Relaxed crystal structures

In7AlP8 (F-43m), relaxed in r2SCAN+rVV10:
{"group": "F-43m", "cell": {"a": 11.663}, "sites": [["In", "4a", 0, 0, 0], ["In", "24g", 0.0006, 0.25, 0.25], ["Al", "4b", 0.5, 0.5, 0.5], ["P", "16e", 0.3806, 0.3806, 0.3806], ["P", "16e", 0.875, 0.875, 0.875]]}

In7AlP8 (F-43m), relaxed in r2SCAN:
{"group": "F-43m", "cell": {"a": 11.702}, "sites": [["In", "4a", 0, 0, 0], ["In", "24g", 0.0006, 0.25, 0.25], ["Al", "4b", 0.5, 0.5, 0.5], ["P", "16e", 0.3806, 0.3806, 0.3806], ["P", "16e", 0.875, 0.875, 0.875]]}
